Relaxed structures from a DFT study of the aqueous cleavage of the Si-N bond of Si(NH2)2-NH in the ring Si(NH2)2NH(SiH2NH)2 (a cluster model of silicon nitride) by OH⁻; 3 further explicit waters

They can include metastable forms and fragments. Learned potentials proposed many of the starting structures.

The reactants' complex (18 H, 5 N, 4 O and 3 Si atoms, charge -1, singlet), relaxed in B3LYP-D4 in a continuum of water:
30
pbc="F F F"
N 0.029 1.245 -2.511
Si 0.686 0.451 -1.142
N 0.529 -1.227 -1.542
N 2.274 1.109 -0.93
Si 3.283 1.254 0.461
N 2.212 1.473 1.793
Si 0.504 1.693 1.662
N -0.07 0.655 0.402
O -3.045 0.289 0.816
O -2.695 -2.27 0.831
O -0.227 -2.038 1.745
O -2.224 -2.082 -1.781
H 0.065 2.26 -2.577
H -0.824 0.889 -2.937
H 0.941 -1.527 -2.425
H 0.779 -1.898 -0.815
H 2.725 1.38 -1.805
H 4.211 2.394 0.226
H 4.142 0.067 0.733
H 2.588 1.326 2.731
H -0.132 1.332 2.953
H 0.166 3.117 1.38
H -1.09 0.508 0.418
H -3.532 0.488 0.003
H -3.376 -2.823 1.241
H -2.974 -0.732 0.838
H -0.012 -1.171 1.345
H -1.178 -2.192 1.45
H -2.463 -2.212 -0.815
H -1.293 -1.758 -1.746

The products' complex (18 H, 5 N, 4 O and 3 Si atoms, charge -1, singlet), relaxed in B3LYP-D4 in a continuum of water:
30
pbc="F F F"
N 1.92 2.644 -0.159
Si 0.862 1.267 -0.247
N -0.293 1.236 -1.557
N 1.928 -0.056 -0.627
Si 1.54 -1.646 -1.155
N 0.152 -2.285 -0.347
Si -1.381 -2.631 -1.043
N -2.286 -1.164 -1.227
O 0.056 1.166 1.14
O 0.353 2.944 3.036
O 0.436 -1.078 2.488
O -2.504 0.395 1.179
H 1.556 3.487 0.281
H -1.558 0.717 1.166
H -1.717 -0.37 -1.557
H -1.081 1.878 -1.473
H 2.886 0.062 -0.298
H 1.206 -1.732 -2.603
H 2.762 -2.464 -0.921
H 0.148 -2.094 0.663
H -2.162 -3.541 -0.167
H -1.143 -3.331 -2.337
H -3.175 -1.197 -1.728
H -0.364 -1.18 3.023
H 0.087 1.316 -2.501
H 1.288 2.921 3.285
H 0.298 -0.218 1.983
H 2.451 2.902 -0.99
H 0.268 2.261 2.296
H -2.537 -0.211 0.4

An intermediate (18 H, 5 N, 4 O and 3 Si atoms, charge -1, singlet), relaxed in B3LYP-D4 in a continuum of water:
30
pbc="F F F"
N -0.94 -0.323 1.736
Si -0.321 -0.431 -0.421
N -1.184 -1.929 -0.356
N 1.307 -0.358 0.261
Si 2.726 -0.487 -0.721
N 2.607 -1.71 -1.943
Si 1.183 -1.689 -2.923
N 0.183 -0.538 -2.151
O -1.124 1.015 -0.594
O -3.577 1.468 2.111
O -1.404 2.708 1.395
O 1.244 2.377 1.467
H -0.477 0.451 2.216
H -1.945 -0.152 1.837
H -1.745 -2.256 0.423
H -1.415 -2.41 -1.22
H 1.425 -0.708 1.211
H 3.006 0.826 -1.356
H 3.872 -0.829 0.163
H 3.22 -2.523 -1.903
H 0.658 -3.085 -3.013
H 1.411 -1.244 -4.328
H 0.253 2.547 1.46
H -0.72 -1.173 2.26
H -2.739 1.994 1.862
H -3.686 1.603 3.063
H -1.622 3.574 1.021
H -0.279 0.132 -2.762
H -1.253 1.639 0.189
H 1.336 1.511 1.015

An intermediate (18 H, 5 N, 4 O and 3 Si atoms, charge -1, singlet), relaxed in B3LYP-D4 in a continuum of water:
30
pbc="F F F"
N 1.225 1.601 -0.202
Si 0.999 -0.158 -0.02
N 2.2 -1.21 0.765
N -0.438 -0.897 -0.73
Si -1.992 -0.968 -0.024
N -2.39 0.548 0.739
Si -1.261 1.011 1.981
N 0.13 0.099 1.624
O 1.802 -0.422 -1.655
O 0.306 0.96 -3.486
O -1.156 2.394 -1.387
O 0.732 -3.536 1.229
H 1.328 2.128 0.664
H -0.274 2.184 -0.952
H 2.469 -0.968 1.718
H 1.28 -2.716 1.04
H -0.38 -1.146 -1.716
H -3.005 -1.234 -1.083
H -2.105 -2.089 0.959
H -3.356 0.877 0.739
H -1.738 0.684 3.358
H -1.104 2.494 1.938
H 0.428 -0.517 2.377
H 2.714 -0.1 -1.676
H 3.039 -1.43 0.232
H 0.881 0.453 -2.853
H -1.768 1.841 -0.861
H 1.919 1.922 -0.875
H -0.307 1.443 -2.899
H -0.178 -3.25 1.056

An intermediate (18 H, 5 N, 4 O and 3 Si atoms, charge -1, singlet), relaxed in B3LYP-D4 in a continuum of water:
30
pbc="F F F"
N -0.78 -2.109 -0.53
Si -1.073 -0.446 -0.204
N -3.052 -0.845 -0.443
N -1.171 0.686 -1.547
Si -0.501 2.245 -1.82
N 1.203 2.049 -1.606
Si 1.838 0.511 -1.183
N 0.828 -0.145 0.116
O -1.499 0.149 1.286
O 2.158 -2.28 1.103
O 0.466 1.191 2.571
O 2.471 -0.54 3.119
H -1.499 -2.792 -0.746
H 0.133 -2.538 -0.414
H -3.387 -1.499 0.271
H -3.304 -1.245 -1.352
H -1.898 0.462 -2.227
H -0.891 2.659 -3.194
H -0.975 3.311 -0.893
H 1.804 2.866 -1.503
H 3.229 0.683 -0.704
H 1.811 -0.483 -2.279
H 0.877 0.491 0.949
H -3.601 0.011 -0.333
H 1.607 -3.024 1.388
H 1.284 -1.05 0.488
H -0.761 0.605 1.833
H 0.561 2.153 2.521
H 2.354 -1.218 2.385
H 1.766 0.143 2.946

An intermediate (18 H, 5 N, 4 O and 3 Si atoms, charge -1, singlet), relaxed in B3LYP-D4 in a continuum of water:
30
pbc="F F F"
N 0.476 -2.372 -0.362
Si -0.264 -0.866 0.062
N -1.638 -1.974 1.138
N -1.577 -0.303 -0.969
Si -2.057 1.308 -1.268
N -0.629 2.283 -1.324
Si 1.017 1.834 -1.127
N 1.092 0.066 -1.11
O 0.072 0.033 1.35
O 3.617 -0.673 -0.345
O -1.871 1.224 2.583
O 2.655 -0.115 2.068
H 0.251 -3.243 0.111
H 1.4 -2.414 -0.782
H -2.324 -1.335 1.546
H -2.161 -2.675 0.605
H -2.269 -1.007 -1.229
H -2.962 1.891 -0.228
H -2.832 1.365 -2.54
H -0.797 3.289 -1.389
H 1.627 2.335 0.123
H 1.839 2.339 -2.258
H 0.974 -0.298 -2.062
H -1.195 -2.463 1.921
H 3.085 -0.304 1.176
H 2.084 -0.223 -0.814
H -1.113 0.753 2.088
H -2.423 1.601 1.883
H 1.685 -0.045 1.838
H 4.237 -0.012 -0.686
